Relaxed structures: P212121 GeF2(101) on R-3c Al2O3(01-12)

1 cell of GeF2(101) on 2 of Al2O3(01-12), with [010] along [01-1-1]; the film is strained by +4.5% and +0.5% in the plane and −2.3% along its normal. The learned potential PET-MAD placed the film on the substrate, for up to three pairs of terminations. DFT then relaxed up to 6 Å on each side of the interface, with the rest of the substrate held and the rest of the film rigid, and the same atoms of each slab alone.

The interface (40 Al, 40 F, 20 Ge and 60 O atoms), relaxed in r2SCAN+rVV10:
160
Lattice="0 5.1145 0 -9.4981 0 0 0 0 50.4" pbc="T T F"
O -6.357 1.017 7.136
O -1.608 1.017 7.136
O -5.515 3.575 7.138
O -0.766 3.575 7.138
Al -4.884 0.123 7.545
Al -0.135 0.123 7.545
Al -6.988 2.68 7.545
Al -2.239 2.68 7.545
O -8.568 1.597 8.051
O -3.819 1.597 8.051
O -8.053 4.154 8.051
O -3.304 4.154 8.051
Al -7.141 0.474 8.826
Al -2.392 0.474 8.826
Al -9.48 3.032 8.826
Al -4.731 3.032 8.826
O -6.388 2.291 9.275
O -1.639 2.291 9.275
O -5.484 4.849 9.276
O -0.735 4.849 9.276
O -7.86 0.562 10.552
O -3.111 0.562 10.552
O -8.762 3.118 10.552
O -4.013 3.118 10.552
Al -7.122 2.348 10.938
Al -2.373 2.348 10.938
Al -4.75 4.905 10.939
Al -0.001 4.905 10.939
O -5.669 1.233 11.646
O -0.92 1.233 11.646
O -6.203 3.791 11.646
O -1.454 3.791 11.646
Al -7.124 0.119 12.354
Al -2.375 0.119 12.354
Al -4.749 2.676 12.354
Al 0 2.676 12.354
O -7.851 1.909 12.709
O -3.102 1.909 12.709
O -8.771 4.466 12.709
O -4.022 4.466 12.709
O -6.396 0.206 14.054
O -1.647 0.206 14.054
O -5.476 2.763 14.054
O -0.727 2.763 14.054
Al -7.124 1.996 14.409
Al -2.375 1.996 14.409
Al -4.749 4.553 14.409
Al 0 4.553 14.409
O -8.578 0.881 15.117
O -3.829 0.881 15.117
O -8.044 3.438 15.117
O -3.295 3.438 15.117
Al -4.749 2.323 15.825
Al 0 2.323 15.825
Al -7.124 4.881 15.825
Al -2.375 4.881 15.825
O -6.396 1.556 16.181
O -1.647 1.556 16.181
O -5.476 4.114 16.181
O -0.727 4.114 16.181
O -8.771 2.411 17.526
O -4.022 2.411 17.526
O -7.851 4.968 17.526
O -3.102 4.968 17.526
Al -7.124 1.643 17.881
Al -2.375 1.643 17.881
Al -4.749 4.201 17.881
Al 0 4.201 17.881
O -5.669 0.53 18.585
O -0.919 0.526 18.589
O -6.203 3.085 18.586
O -1.454 3.086 18.583
Al -4.743 1.971 19.314
Al -0.008 1.969 19.286
Al -7.116 4.528 19.284
Al -2.38 4.527 19.313
O -8.759 3.756 19.648
O -7.862 1.204 19.655
O -3.093 1.206 19.682
O -4.027 3.763 19.678
O -5.476 2.027 20.989
O -0.72 2.074 20.996
O -6.406 4.621 20.987
O -1.643 4.569 20.989
Al -7.119 1.281 21.338
Al -0.001 3.835 21.322
Al -2.372 1.306 21.411
Al -4.751 3.858 21.406
O -8.563 0.116 22.092
O -3.838 0.198 22.134
O -8.087 2.688 22.106
O -3.279 2.764 22.153
Al -0.04 1.556 22.74
Al -7.084 4.114 22.715
Al -4.738 1.72 22.838
Al -2.384 4.275 22.814
O -1.585 0.777 23.044
O -5.525 3.367 23.057
O -6.394 0.83 23.163
O -0.815 3.298 23.268
F -8.78 1.483 24.436
F -7.672 4.21 24.446
F -4.23 1.487 24.506
F -2.727 4.247 24.71
Ge -6.893 0.891 24.944
Ge -0.665 3.449 25.114
F -1.87 1.847 25.695
Ge -3.201 0.571 26.206
F -7.905 2.722 26.74
F -1.765 4.895 27.188
F -5.521 3.52 27.5
Ge -7.217 3.85 27.954
Ge -0.827 1.522 28.834
F -7.153 2.078 29.083
F -2.475 1.161 29.51
Ge -3.798 4.161 29.8
F -5.243 0.281 29.914
F -9.478 0.38 30.096
F -0.716 2.995 30.353
F -5.131 2.806 30.624
Ge -6.621 1.624 30.796
F -7.828 3.62 31.224
F -3.333 4.486 31.563
Ge -0.051 4.114 31.706
Ge -2.963 1.511 32.61
F -9.406 1.971 32.837
F -4.637 1.196 33.219
Ge -5.99 4.152 33.577
F -7.462 0.245 33.686
F -2.151 0.433 33.977
F -2.95 2.995 34.121
F -7.365 2.806 34.391
Ge -8.855 1.624 34.563
F -0.564 3.62 34.992
F -5.567 4.486 35.331
Ge -2.286 4.114 35.473
Ge -5.198 1.511 36.377
F -2.143 1.971 36.605
F -6.871 1.196 36.987
Ge -8.224 4.152 37.344
F -0.198 0.245 37.453
F -4.385 0.433 37.744
F -5.184 2.995 37.888
F -0.09 2.808 38.116
Ge -1.568 1.597 38.311
F -2.811 3.691 38.801
F -7.739 4.524 39.07
Ge -4.525 4.134 39.238
Ge -7.494 1.563 40.296
F -4.307 1.929 40.62
F -9.212 1.19 40.651
Ge -0.986 4.094 41.343
F -2.401 0.327 41.397
F -6.91 0.299 41.676
F -7.63 2.849 41.947
F -2.401 2.892 42.209
Ge -3.721 1.531 42.288
F -5.24 3.644 42.722
F -0.403 4.557 42.948
Ge -6.927 4.129 43.151

The strained slab of P212121 GeF2(101) alone (40 F and 20 Ge atoms), relaxed in r2SCAN+rVV10:
60
Lattice="0 5.1145 0 -9.4981 0 0 0 0 32" pbc="T T F"
Ge -7.662 1.581 6.958
F -4.739 2.049 7.194
F -9.323 1.026 7.397
Ge -1.414 4.129 7.839
F -2.694 0.401 7.866
F -6.918 0.359 8.193
F -7.786 2.912 8.398
F -2.756 2.949 8.744
Ge -4.136 1.575 8.789
F -5.457 3.679 9.456
F -0.854 4.548 9.523
Ge -7.167 4.132 9.796
Ge -0.635 1.575 10.795
F -7.065 2.035 11.03
F -2.296 1.132 11.373
Ge -3.734 4.18 11.767
F -5.186 0.284 11.865
F -9.34 0.454 12.108
F -0.67 3.041 12.308
F -5.085 2.853 12.578
Ge -6.575 1.67 12.75
F -7.782 3.667 13.179
F -3.287 4.533 13.518
Ge -0.005 4.16 13.66
Ge -2.917 1.557 14.565
F -9.36 2.018 14.792
F -4.591 1.243 15.174
Ge -5.944 4.198 15.531
F -7.416 0.292 15.64
F -2.105 0.479 15.931
F -2.904 3.041 16.075
F -7.319 2.853 16.346
Ge -8.809 1.67 16.518
F -0.518 3.667 16.947
F -5.521 4.533 17.286
Ge -2.24 4.16 17.428
Ge -5.152 1.557 18.332
F -2.096 2.018 18.56
F -6.825 1.243 18.942
Ge -8.178 4.198 19.299
F -0.152 0.292 19.408
F -4.339 0.479 19.699
F -5.138 3.041 19.843
F -0.045 2.855 20.071
Ge -1.522 1.643 20.266
F -2.765 3.737 20.755
F -7.693 4.57 21.024
Ge -4.479 4.18 21.193
Ge -7.448 1.61 22.251
F -9.166 1.237 22.605
F -4.261 1.975 22.575
Ge -0.94 4.14 23.297
F -2.355 0.373 23.351
F -6.864 0.346 23.631
F -7.584 2.896 23.901
Ge -3.675 1.577 24.243
F -2.355 2.938 24.163
F -5.194 3.69 24.677
F -0.357 4.604 24.902
Ge -6.881 4.176 25.106
